Relaxed structures: Fm-3m Al(110) on Fm-3m Fe3Si(110)

2 cells of Al(110) on 1 of Fe3Si(110), with [001] along [1-10]; the film is strained by −0.3% and −0.3% in the plane and +0.5% along its normal. The learned potential PET-MAD placed the film on the substrate, for up to three pairs of terminations. DFT then relaxed up to 6 Å on each side of the interface, with the rest of the substrate held and the rest of the film rigid, and the same atoms of each slab alone.

The strained slab of Fm-3m Al(110) alone (Al18), relaxed in r2SCAN+rVV10:
18
Lattice="3.9658 0 0 0 5.6085 0 0 0 25.6" pbc="T T F"
Al 1.978 0.003 7.153
Al 1.978 2.807 7.153
Al 3.961 1.406 8.448
Al 3.961 4.21 8.448
Al 1.978 0.005 9.923
Al 1.978 2.809 9.923
Al 3.961 1.408 11.322
Al 3.961 4.213 11.322
Al 1.978 0.009 12.792
Al 1.978 2.813 12.792
Al 3.959 1.408 14.234
Al 3.959 4.212 14.234
Al 1.978 0.003 15.61
Al 1.978 2.807 15.61
Al 3.961 1.399 17.085
Al 3.961 4.203 17.085
Al 1.979 2.799 18.412
Al 1.979 5.603 18.412
